Relaxed structures: In0.0625Al0.75Ga0.1875Sb/InAs on In0.1875Ga0.8125Sb(001)

Each layer is strained to the substrate's lattice, and an alloy is one quasirandom cell.

Bulk In0.0625Al0.75Ga0.1875Sb, strained in its (001) plane (12 Al, 3 Ga, 1 In and 16 Sb atoms), relaxed in r2SCAN+rVV10:
32
Lattice="8.7497 0 0 0 8.7497 0 0 0 12.3347" pbc="T T T"
Al -0.001 0.004 0.77
Ga 4.377 0.003 0.779
Al 4.376 4.372 0.777
Al 8.748 4.372 0.77
Sb 2.194 0 2.305
Sb 6.556 0.008 2.312
Sb 2.198 4.375 2.296
Sb 6.55 4.369 2.303
Al 2.206 2.194 3.832
Ga 6.541 2.195 3.833
Al 2.207 6.555 3.835
Al 6.542 6.556 3.838
Sb 8.741 2.266 5.314
Sb 0 6.481 5.32
Sb 4.382 2.181 5.397
Sb 4.375 6.57 5.406
Ga 4.378 0.004 6.933
In 8.747 0.001 6.934
Al 4.378 4.374 6.939
Al 8.746 4.372 6.935
Sb 2.277 0.001 8.541
Sb 6.473 0 8.545
Sb 2.189 4.372 8.479
Sb 6.561 4.375 8.484
Al 2.205 2.197 10.041
Al 6.545 2.198 10.042
Al 2.205 6.551 10.042
Al 6.545 6.551 10.043
Sb 0 2.186 11.559
Sb 4.375 2.19 11.591
Sb 4.377 6.56 11.595
Sb 8.748 6.565 11.563

A superlattice of the two layers (18 Al, 24 As, 5 Ga, 25 In and 24 Sb atoms), relaxed in r2SCAN:
96
Lattice="8.7497 0 0 0 8.7497 0 0 0 36.4096" pbc="T T T"
Al 4.376 4.372 0.743
Ga 4.377 0.003 0.811
Al 8.748 0.004 0.779
Al 8.748 4.372 0.783
Sb 2.186 0 2.314
Sb 6.563 0.007 2.322
Sb 2.209 4.375 2.281
Sb 6.54 4.37 2.288
Al 2.207 2.201 3.825
Ga 6.537 2.201 3.825
Al 2.209 6.549 3.828
Al 6.539 6.549 3.833
Sb 8.74 2.269 5.307
Sb 0 6.477 5.313
Sb 4.381 2.183 5.394
Sb 4.374 6.568 5.402
Ga 4.378 0.003 6.931
In 8.748 0.001 6.929
Al 4.378 4.374 6.935
Al 8.746 4.372 6.931
Sb 2.278 0 8.541
Sb 6.472 -0.001 8.544
Sb 2.189 4.372 8.474
Sb 6.56 4.375 8.479
Al 2.207 2.2 10.039
Al 6.543 2.2 10.04
Al 2.207 6.547 10.04
Al 6.543 6.548 10.041
Sb 0 2.187 11.551
Sb 4.375 2.198 11.595
Sb 4.377 6.55 11.599
Sb 8.748 6.563 11.554
Al 0 0.003 13.091
Ga 4.377 0.002 13.106
Al 4.375 4.371 13.138
Al 8.749 4.372 13.096
Sb 2.191 -0.001 14.627
Sb 6.559 0.005 14.632
Sb 2.177 4.376 14.645
Sb 6.572 4.37 14.65
Al 2.187 2.183 16.169
Ga 6.563 2.183 16.169
Al 2.187 6.566 16.174
Al 6.562 6.566 16.177
Sb 4.382 2.186 17.678
Sb 8.742 2.182 17.679
Sb 0 6.567 17.687
Sb 4.375 6.564 17.687
In 4.378 0.003 19.421
In 8.748 0.003 19.42
In 4.378 4.372 19.417
In 8.748 4.372 19.417
As 2.188 0.002 20.918
As 6.563 0 20.922
As 2.188 4.373 20.916
As 6.563 4.375 20.92
In 2.187 2.188 22.421
In 6.563 2.188 22.422
In 2.187 6.562 22.418
In 6.563 6.562 22.422
As 0.001 2.188 23.918
As 4.375 2.188 23.916
As 0.001 6.563 23.916
As 4.374 6.562 23.915
In 0.001 0 25.415
In 4.375 0 25.413
In 0.001 4.375 25.414
In 4.375 4.375 25.413
As 2.188 0 26.911
As 6.562 0 26.91
As 2.188 4.375 26.91
As 6.562 4.375 26.909
In 2.188 2.188 28.407
In 6.562 2.188 28.407
In 2.188 6.562 28.407
In 6.562 6.562 28.407
As 0 2.19 29.902
As 4.375 2.189 29.905
As 0 6.561 29.901
As 4.375 6.562 29.905
In 0 0 31.394
In 4.374 0 31.401
In 0 4.376 31.402
In 4.374 4.376 31.404
As 6.566 0 32.892
As 2.187 4.377 32.903
As 6.563 4.376 32.901
As 2.184 8.749 32.894
In 2.186 2.183 34.392
In 6.564 2.183 34.391
In 2.185 6.568 34.398
In 6.563 6.568 34.393
As -0.001 2.188 35.916
As 4.375 2.176 35.9
As 4.378 6.574 35.905
As 8.746 6.563 35.921
